Relaxed crystal structures

Na4FeO4 (P-1), relaxed in PBE:
{"group": "P-1", "cell": {"a": 5.797, "b": 5.804, "c": 8.249, "alpha": 72.36, "beta": 88.06, "gamma": 69.53}, "sites": [["Na", "2i", 0.211, 0.0921, 0.3688], ["Na", "2i", 0.231, 0.7469, 0.164], ["Na", "2i", 0.2617, 0.2954, 0.9825], ["Na", "2i", 0.2754, 0.4529, 0.5685], ["Fe", "2i", 0.2797, 0.9088, 0.7489], ["O", "2i", 0.031, 0.1874, 0.619], ["O", "2i", 0.1016, 0.7422, 0.889], ["O", "2i", 0.4736, 0.0664, 0.7983], ["O", "2i", 0.4976, 0.3338, 0.3263]]}

Na3MnO4 (Pmn21), relaxed in PBE:
{"group": "Pmn2_1", "cell": {"a": 7.079, "b": 6.116, "c": 5.611}, "sites": [["Na", "4b", 0.2447, 0.3231, 0.986], ["Na", "2a", 0.5, 0.8528, 0.9837], ["Mn", "2a", 0, 0.8203, -0.0062], ["O", "4b", 0.1995, 0.6896, 0.8961], ["O", "2a", 0, 0.086, 0.8994], ["O", "2a", 0.5, 0.1852, 0.7971]]}

Na2FeAlO4 (Pc), relaxed in PBE:
{"group": "Pn", "cell": {"a": 7.106, "b": 5.629, "c": 5.374, "beta": 89.95}, "sites": [["Na", "2a", 0.1225, 0.1748, 0.498], ["Na", "2a", 0.3782, 0.6735, 0.497], ["Fe", "2a", 0.1272, 0.815, 0.0101], ["Al", "2a", 0.3744, 0.3148, 0.0113], ["O", "2a", 0.08, 0.7886, 0.3558], ["O", "2a", 0.4116, 0.2894, 0.3386], ["O", "2a", 0.1725, 0.1406, 0.9331], ["O", "2a", 0.3388, 0.6207, 0.9347]]}

NaCrO2 (P63mc), relaxed in PBE:
{"group": "P6_3mc", "cell": {"a": 2.97, "c": 10.959}, "sites": [["Na", "2b", "1/3", "2/3", 0.738], ["Cr", "2b", "1/3", "2/3", -0.0065], ["O", "2a", 0, 0, 0.0917], ["O", "2b", "1/3", "2/3", 0.395]]}

Na2CrO2F (P63mc), relaxed in PBE:
{"group": "P6_3mc", "cell": {"a": 3.033, "c": 16.608}, "sites": [["Na", "2a", 0, 0, 0.1565], ["Na", "2b", "1/3", "2/3", 0.8295], ["Cr", "2b", "1/3", "2/3", -0.0032], ["O", "2b", "1/3", "2/3", 0.56], ["O", "2a", 0, 0, 0.433], ["F", "2b", "1/3", "2/3", 0.2441]]}

Na3Cr2O4F (R3m), relaxed in PBE:
{"group": "R3m", "cell": {"a": 3.015, "c": 40.993}, "sites": [["Na", "3a", 0, 0, 0.7028], ["Na", "3a", 0, 0, 0.1671], ["Na", "3a", 0, 0, 0.6309], ["Cr", "3a", 0, 0, 0.4352], ["Cr", "3a", 0, 0, 0.899], ["O", "3a", 0, 0, 0.0762], ["O", "3a", 0, 0, 0.7942], ["O", "3a", 0, 0, 0.54], ["O", "3a", 0, 0, 0.258], ["F", "3a", 0, 0, -0.0001]]}
